Relaxed structures from a DFT study of these cases:
- the reaction Al(HCOO)2* + F* + HCOOH(g) → Al(HCOO)3* + HF(g) at a top Al atom (originally bonded to 5 F) on amorphous AlF3
- the reaction Al(HCOO)3* → Al vacancy + Al(HCOO)3(g) at a top Al atom (originally bonded to 5 F) on amorphous AlF3
- the reaction Al* + 3 F* → Al vacancy + AlF3(g) at a top Al atom (originally bonded to 5 F) on amorphous AlF3
- the reaction Al* + 3 F* + 3 HCOOH(g) → Al vacancy + Al(HCOO)3(g) + 3 HF(g) at a top Al atom (originally bonded to 5 F) on amorphous AlF3
- a top Al atom (originally bonded to 5 F) carrying 2 HCOO (the surface has 2 F fewer) on amorphous AlF3
- a top Al atom (originally bonded to 5 F) carrying 3 HCOO (the surface has 3 F fewer) on amorphous AlF3

They can include metastable forms and reference structures, such as a clean host or a free molecule. Learned potentials proposed many of the starting structures, and made any amorphous part.

A slab (Al26C3F75H3O6), relaxed in r2SCAN+rVV10 with the first 46 atoms held:
113
Lattice="11.8 0 0 0 11.8 0 0 0 30" pbc="T T F"
F 4.232 4.825 6
F 7.532 1.779 6.13
F 10.342 5.325 6.443
F 2.016 9.974 6.829
F 7.903 9.888 6.899
Al 4.697 4.267 7.444
F 6.122 3.341 7.53
Al 11.364 5.458 7.707
F 3.71 11.646 7.723
Al 7.35 1.844 7.753
F 1.009 4.67 7.779
F 11.747 7.155 7.963
F 8.115 0.281 8.149
F 3.412 3.431 8.271
Al 2.283 10.611 8.316
F 5.844 1.202 8.478
F 8.47 3.032 8.482
Al 7.776 10.323 8.475
F 5.192 5.487 8.572
F 8.336 5.902 8.649
F 10.634 9.55 8.709
F 6.002 10.549 8.81
F 1.229 0.101 8.916
F 10.462 4.67 9.047
F 7.917 8.578 9.028
F 1.334 9.37 9.172
Al 4.735 11.797 9.189
F 10.519 0.716 9.45
Al 11.653 8.364 9.37
F 3.644 1.397 9.634
Al 8.75 4.389 9.651
F 3.485 10.546 9.693
F 10.215 7.314 9.765
F 1.349 2.265 10.023
F 6.98 4.283 10.031
F 1.316 7.132 9.981
Al 8.42 7.184 9.966
Al 3.026 3.008 10.056
Al 0.193 0.911 10.197
F 8.186 10.702 10.195
F 4.612 3.821 10.345
F 2.213 4.594 10.252
F 6.625 6.798 10.317
F 7.722 1.379 10.414
Al 5.566 5.362 10.387
F 4.015 6.357 10.532
F 5.296 0.187 10.889
F 8.825 5.691 10.905
F 9.289 3.349 11.029
Al 2.301 6.215 11.107
F 11.485 8.999 11.104
F 0.579 11.378 11.273
Al 8.413 0.198 11.387
F 11.224 1.854 11.522
F 8.586 8.18 11.471
F 3.204 2.463 11.811
F 9.919 11.132 11.82
F 0.716 5.852 11.852
F 5.243 9.772 12.066
F 5.865 5.069 12.166
F 2.486 7.524 12.321
F 3.092 5.124 12.402
Al 11.449 10.229 12.416
F 7.076 11.57 12.488
F 8.901 1.422 12.603
Al 10.072 2.74 12.577
F 11.075 4.181 12.577
Al 5.246 11.491 12.611
F 3.4 11.691 12.592
F 5.335 7.35 12.653
F 10.186 6.7 12.821
F 7.705 6.554 13.147
F 1.148 9.47 13.069
F 1.331 1.778 13.172
Al 8.891 7.927 13.232
Al 11.592 5.717 13.33
F 10.18 9.208 13.296
Al 3.092 1.531 13.371
F 4.948 1.307 13.453
F 7.372 8.982 13.492
Al 5.518 8.86 13.618
Al 6.089 6.056 13.675
F 11.699 11.473 13.66
F 9.075 3.664 13.852
F 10.861 2.004 14.019
F 0.503 7.192 13.978
Al 2.042 8.2 14.026
F 3.766 8.823 13.997
F 1.21 4.724 14.088
Al 2.943 4.921 14.087
F 5.482 10.595 14.208
F 3.252 3.182 14.272
F 4.655 5.209 14.394
Al 0.495 1.083 14.703
F 2.741 6.545 14.708
F 2.417 0.744 14.844
O 7.025 4.927 14.793
F 10.735 5.29 14.816
F 5.912 7.504 14.849
O 9.061 7.646 15.056
Al 9.388 4.317 15.502
F 1.731 8.824 15.538
C 6.862 3.958 15.584
O 0.806 2.651 15.821
H 5.866 3.556 15.789
F 11.743 0.305 16.07
O 7.861 3.445 16.142
C 8.997 7.101 16.174
O 10.55 3.34 16.42
O 8.983 5.86 16.423
C 0.018 3.268 16.55
H 8.946 7.758 17.049
H 0.441 3.806 17.409

A slab (Al26C3F75H3O6), relaxed in r2SCAN+rVV10 with the first 46 atoms held:
113
Lattice="11.8 0 0 0 11.8 0 0 0 30" pbc="T T F"
F 4.232 4.825 6
F 7.532 1.779 6.13
F 10.342 5.325 6.443
F 2.016 9.974 6.829
F 7.903 9.888 6.899
Al 4.697 4.267 7.444
F 6.122 3.341 7.53
Al 11.364 5.458 7.707
F 3.71 11.646 7.723
Al 7.35 1.844 7.753
F 1.009 4.67 7.779
F 11.747 7.155 7.963
F 8.115 0.281 8.149
F 3.412 3.431 8.271
Al 2.283 10.611 8.316
F 5.844 1.202 8.478
F 8.47 3.032 8.482
Al 7.776 10.323 8.475
F 5.192 5.487 8.572
F 8.336 5.902 8.649
F 10.634 9.55 8.709
F 6.002 10.549 8.81
F 1.229 0.101 8.916
F 10.462 4.67 9.047
F 7.917 8.578 9.028
F 1.334 9.37 9.172
Al 4.735 11.797 9.189
F 10.519 0.716 9.45
Al 11.653 8.364 9.37
F 3.644 1.397 9.634
Al 8.75 4.389 9.651
F 3.485 10.546 9.693
F 10.215 7.314 9.765
F 1.349 2.265 10.023
F 6.98 4.283 10.031
F 1.316 7.132 9.981
Al 8.42 7.184 9.966
Al 3.026 3.008 10.056
Al 0.193 0.911 10.197
F 8.186 10.702 10.195
F 4.612 3.821 10.345
F 2.213 4.594 10.252
F 6.625 6.798 10.317
F 7.722 1.379 10.414
Al 5.566 5.362 10.387
F 4.015 6.357 10.532
F 5.326 0.174 10.877
F 8.83 5.689 10.907
F 9.3 3.344 10.999
Al 2.293 6.216 11.126
F 11.495 8.997 11.096
F 0.565 11.409 11.338
Al 8.43 0.202 11.381
F 11.218 1.878 11.513
F 8.606 8.141 11.493
F 3.264 2.477 11.792
F 9.938 11.116 11.827
F 0.739 5.863 11.948
F 5.826 5.058 12.136
F 5.258 9.744 12.055
F 2.492 7.549 12.319
F 3.103 5.128 12.415
Al 11.432 10.193 12.415
F 7.11 11.547 12.482
F 3.443 11.691 12.537
F 8.956 1.399 12.597
Al 10.037 2.794 12.567
F 11.079 4.204 12.613
F 5.349 7.32 12.648
Al 5.292 11.458 12.596
F 10.181 6.651 12.944
F 1.39 1.78 13.045
F 1.145 9.495 13.065
F 7.716 6.503 13.201
Al 3.192 1.536 13.312
Al 8.886 7.896 13.264
F 10.194 9.19 13.286
F 5.002 1.281 13.43
Al 11.601 5.69 13.463
F 7.366 8.964 13.46
Al 5.536 8.821 13.612
F 8.961 3.708 13.698
Al 6.092 5.994 13.658
F 11.65 11.42 13.809
F 10.947 2.09 13.99
F 0.509 7.213 14.014
Al 2.053 8.2 14.028
F 3.788 8.797 14.005
F 1.266 4.626 14.14
Al 2.977 4.918 14.102
F 5.496 10.57 14.195
F 3.289 3.153 14.251
F 6.8 4.557 14.433
F 4.639 5.268 14.444
Al 0.565 1.08 14.466
F 2.425 0.706 14.717
F 2.703 6.548 14.707
F 5.947 7.455 14.839
O 10.846 5.22 15.046
O 9.037 7.802 15.092
O 7.668 2.139 15.385
Al 8.221 4.009 15.362
F 1.745 8.906 15.508
C 10.866 4.274 15.883
O 8.367 5.806 15.859
C 8.741 6.986 16.002
F 0.397 1.431 16.07
O 9.835 3.657 16.224
H 0.008 3.977 16.356
C 7.09 2.385 16.48
O 7.152 3.569 16.922
H 6.553 1.604 17.026
H 8.816 7.372 17.027

A slab (Al26C3F75H3O6), relaxed in r2SCAN+rVV10 with the first 46 atoms held:
113
Lattice="11.8 0 0 0 11.8 0 0 0 30" pbc="T T F"
F 4.232 4.825 6
F 7.532 1.779 6.13
F 10.342 5.325 6.443
F 2.016 9.974 6.829
F 7.903 9.888 6.899
Al 4.697 4.267 7.444
F 6.122 3.341 7.53
Al 11.364 5.458 7.707
F 3.71 11.646 7.723
Al 7.35 1.844 7.753
F 1.009 4.67 7.779
F 11.747 7.155 7.963
F 8.115 0.281 8.149
F 3.412 3.431 8.271
Al 2.283 10.611 8.316
F 5.844 1.202 8.478
F 8.47 3.032 8.482
Al 7.776 10.323 8.475
F 5.192 5.487 8.572
F 8.336 5.902 8.649
F 10.634 9.55 8.709
F 6.002 10.549 8.81
F 1.229 0.101 8.916
F 10.462 4.67 9.047
F 7.917 8.578 9.028
F 1.334 9.37 9.172
Al 4.735 11.797 9.189
F 10.519 0.716 9.45
Al 11.653 8.364 9.37
F 3.644 1.397 9.634
Al 8.75 4.389 9.651
F 3.485 10.546 9.693
F 10.215 7.314 9.765
F 1.349 2.265 10.023
F 6.98 4.283 10.031
F 1.316 7.132 9.981
Al 8.42 7.184 9.966
Al 3.026 3.008 10.056
Al 0.193 0.911 10.197
F 8.186 10.702 10.195
F 4.612 3.821 10.345
F 2.213 4.594 10.252
F 6.625 6.798 10.317
F 7.722 1.379 10.414
Al 5.566 5.362 10.387
F 4.015 6.357 10.532
F 5.327 0.187 10.876
F 9.305 3.293 10.947
F 8.832 5.679 10.91
F 11.444 9.051 11.089
Al 2.257 6.183 11.183
F 0.553 11.441 11.349
Al 8.371 0.2 11.394
F 8.564 8.213 11.45
F 11.281 1.929 11.47
F 3.231 2.467 11.763
F 9.923 11.257 11.837
F 0.576 5.788 11.856
F 5.241 9.777 12.045
F 5.884 5.082 12.183
F 2.37 7.592 12.271
Al 10.109 2.714 12.437
Al 11.409 10.244 12.405
F 7.086 11.579 12.51
F 3.402 11.718 12.532
F 8.863 1.525 12.625
F 2.966 5.18 12.555
Al 5.238 11.483 12.598
F 5.288 7.343 12.687
F 10.561 4.327 12.756
F 10.141 6.811 12.834
F 1.334 1.782 13.022
F 1.103 9.56 13.044
F 7.658 6.627 13.168
Al 8.822 7.992 13.221
Al 3.154 1.573 13.307
F 10.123 9.32 13.268
F 4.975 1.301 13.409
Al 11.494 5.762 13.409
F 7.329 9.041 13.47
Al 5.46 8.863 13.614
Al 6.051 6.044 13.747
F 11.593 11.479 13.808
F 10.886 2.154 13.934
F 3.697 8.914 13.937
F 1.048 4.682 14.008
F 0.429 7.267 13.959
Al 1.999 8.243 13.998
F 3.205 3.133 14.166
F 5.447 10.614 14.191
Al 2.834 4.929 14.369
F 4.62 5.229 14.421
Al 0.546 1.12 14.475
F 2.69 6.69 14.624
F 2.358 0.723 14.713
O 7.076 5.054 14.934
F 10.597 5.412 14.908
F 5.851 7.591 14.875
O 9.107 7.75 15.03
F 1.606 8.974 15.455
C 7.713 5.495 15.933
C 9.911 8.097 15.935
H 10.259 9.135 15.986
F 0.272 1.468 16.056
O 2.568 4.578 16.167
O 8.742 4.955 16.39
H 7.321 6.39 16.434
O 0.584 5.516 16.495
Al 10.512 5.495 16.723
O 10.333 7.313 16.82
C 1.537 4.791 16.866
H 1.493 4.304 17.847
F 10.587 4.709 18.18

A slab (Al26C3F75H3O6), relaxed in r2SCAN+rVV10 with the first 46 atoms held:
113
Lattice="11.8 0 0 0 11.8 0 0 0 30" pbc="T T F"
F 4.232 4.825 6
F 7.532 1.779 6.13
F 10.342 5.325 6.443
F 2.016 9.974 6.829
F 7.903 9.888 6.899
Al 4.697 4.267 7.444
F 6.122 3.341 7.53
Al 11.364 5.458 7.707
F 3.71 11.646 7.723
Al 7.35 1.844 7.753
F 1.009 4.67 7.779
F 11.747 7.155 7.963
F 8.115 0.281 8.149
F 3.412 3.431 8.271
Al 2.283 10.611 8.316
F 5.844 1.202 8.478
F 8.47 3.032 8.482
Al 7.776 10.323 8.475
F 5.192 5.487 8.572
F 8.336 5.902 8.649
F 10.634 9.55 8.709
F 6.002 10.549 8.81
F 1.229 0.101 8.916
F 10.462 4.67 9.047
F 7.917 8.578 9.028
F 1.334 9.37 9.172
Al 4.735 11.797 9.189
F 10.519 0.716 9.45
Al 11.653 8.364 9.37
F 3.644 1.397 9.634
Al 8.75 4.389 9.651
F 3.485 10.546 9.693
F 10.215 7.314 9.765
F 1.349 2.265 10.023
F 6.98 4.283 10.031
F 1.316 7.132 9.981
Al 8.42 7.184 9.966
Al 3.026 3.008 10.056
Al 0.193 0.911 10.197
F 8.186 10.702 10.195
F 4.612 3.821 10.345
F 2.213 4.594 10.252
F 6.625 6.798 10.317
F 7.722 1.379 10.414
Al 5.566 5.362 10.387
F 4.015 6.357 10.532
F 5.379 0.188 10.845
F 9.415 3.305 10.892
F 8.824 5.68 10.917
F 11.397 8.988 11.056
Al 2.307 6.192 11.163
F 0.547 11.384 11.283
Al 8.454 0.226 11.362
F 8.567 8.143 11.488
F 11.314 1.853 11.635
F 3.095 2.406 11.8
F 9.941 11.164 11.819
F 0.693 6.042 11.937
F 5.357 9.772 12.015
F 5.887 5.083 12.153
F 2.585 7.626 12.202
Al 11.407 10.203 12.329
F 8.962 1.481 12.549
Al 10.081 2.865 12.515
F 7.172 11.57 12.488
F 3.541 11.651 12.523
F 11.151 4.254 12.562
F 2.986 5.204 12.59
F 5.409 7.363 12.638
Al 5.357 11.49 12.56
F 1.223 9.489 12.733
F 10.17 6.731 12.904
Al 8.89 7.979 13.249
F 10.182 9.218 13.236
F 5.098 1.338 13.307
F 8.866 4.042 13.27
F 7.761 6.539 13.316
F 1.512 1.103 13.431
Al 3.269 1.518 13.373
Al 11.598 5.792 13.429
F 7.405 9.021 13.452
Al 5.577 8.877 13.581
Al 6.068 6.025 13.684
Al 2.11 8.328 13.8
F 11.675 11.156 13.822
F 3.807 8.951 13.909
F 0.495 7.425 14.03
F 1.139 4.866 14.15
F 3.209 3.101 14.165
F 5.564 10.613 14.169
O 10.578 2.309 14.25
Al 2.907 4.969 14.446
F 4.654 5.324 14.406
F 6.95 4.712 14.609
F 2.72 6.875 14.639
Al 1.382 11.598 14.745
F 5.938 7.554 14.837
F 3.093 0.412 14.891
Al 8.724 4.688 14.921
O 10.569 5.298 14.943
F 1.78 9.831 14.979
O 9.06 7.957 15.103
C 9.984 2.307 15.354
O 9.045 3.097 15.698
F 0.66 0.364 16.113
H 10.309 1.573 16.097
F 2.75 4.75 16.096
O 8.346 6.067 16.06
C 8.629 7.291 16.073
C 11.177 5.304 16.183
H 0.413 5.659 16.152
H 8.495 7.813 17.025
O 10.607 4.947 17.167

A slab (Al26C3F75H3O6), relaxed in r2SCAN+rVV10 with the first 46 atoms held:
113
Lattice="11.8 0 0 0 11.8 0 0 0 30" pbc="T T F"
F 4.232 4.825 6
F 7.532 1.779 6.13
F 10.342 5.325 6.443
F 2.016 9.974 6.829
F 7.903 9.888 6.899
Al 4.697 4.267 7.444
F 6.122 3.341 7.53
Al 11.364 5.458 7.707
F 3.71 11.646 7.723
Al 7.35 1.844 7.753
F 1.009 4.67 7.779
F 11.747 7.155 7.963
F 8.115 0.281 8.149
F 3.412 3.431 8.271
Al 2.283 10.611 8.316
F 5.844 1.202 8.478
F 8.47 3.032 8.482
Al 7.776 10.323 8.475
F 5.192 5.487 8.572
F 8.336 5.902 8.649
F 10.634 9.55 8.709
F 6.002 10.549 8.81
F 1.229 0.101 8.916
F 10.462 4.67 9.047
F 7.917 8.578 9.028
F 1.334 9.37 9.172
Al 4.735 11.797 9.189
F 10.519 0.716 9.45
Al 11.653 8.364 9.37
F 3.644 1.397 9.634
Al 8.75 4.389 9.651
F 3.485 10.546 9.693
F 10.215 7.314 9.765
F 1.349 2.265 10.023
F 6.98 4.283 10.031
F 1.316 7.132 9.981
Al 8.42 7.184 9.966
Al 3.026 3.008 10.056
Al 0.193 0.911 10.197
F 8.186 10.702 10.195
F 4.612 3.821 10.345
F 2.213 4.594 10.252
F 6.625 6.798 10.317
F 7.722 1.379 10.414
Al 5.566 5.362 10.387
F 4.015 6.357 10.532
F 5.344 0.2 10.864
F 8.828 5.691 10.914
F 9.245 3.334 11.023
F 11.461 9.004 11.096
Al 2.289 6.203 11.174
F 0.549 11.414 11.33
Al 8.43 0.202 11.371
F 11.211 1.906 11.493
F 8.578 8.148 11.494
F 3.256 2.454 11.749
F 9.928 11.127 11.812
F 0.64 5.909 11.86
F 5.276 9.791 12.029
F 5.868 5.085 12.156
F 2.436 7.617 12.265
Al 11.415 10.21 12.402
F 7.12 11.569 12.485
F 3.459 11.704 12.535
F 8.965 1.395 12.612
Al 10.053 2.777 12.553
F 10.916 4.287 12.573
F 2.983 5.188 12.551
F 5.333 7.388 12.614
Al 5.294 11.496 12.578
F 1.378 1.705 12.989
F 10.105 6.681 12.981
F 1.123 9.541 13.032
Al 3.185 1.557 13.285
F 7.682 6.543 13.268
Al 8.844 7.957 13.262
F 10.159 9.218 13.289
F 5.029 1.308 13.398
Al 11.583 5.744 13.382
F 7.347 9.006 13.46
Al 6.002 6.083 13.649
Al 5.489 8.887 13.593
F 11.601 11.442 13.787
F 8.944 3.576 13.857
F 3.749 8.912 13.939
F 10.999 2.154 13.973
F 1.111 4.695 14.03
F 0.443 7.257 13.987
Al 2.028 8.248 13.992
F 3.295 3.12 14.113
F 5.5 10.62 14.182
Al 2.862 4.924 14.391
F 4.618 5.3 14.376
Al 0.59 1.059 14.459
F 2.696 6.702 14.617
F 2.419 0.721 14.712
O 6.912 4.805 14.737
F 5.876 7.544 14.83
O 10.687 5.189 14.98
O 8.985 7.87 15.117
Al 8.805 4.458 15.392
F 1.675 8.999 15.445
C 6.54 3.893 15.571
H 5.489 3.629 15.696
C 11.082 4.409 15.941
F 2.684 4.576 16.035
F 0.314 1.331 16.06
O 7.469 3.364 16.211
H 0.335 4.35 16.232
C 8.74 7.26 16.172
O 8.574 6.013 16.31
O 10.171 3.763 16.493
H 8.664 7.851 17.09
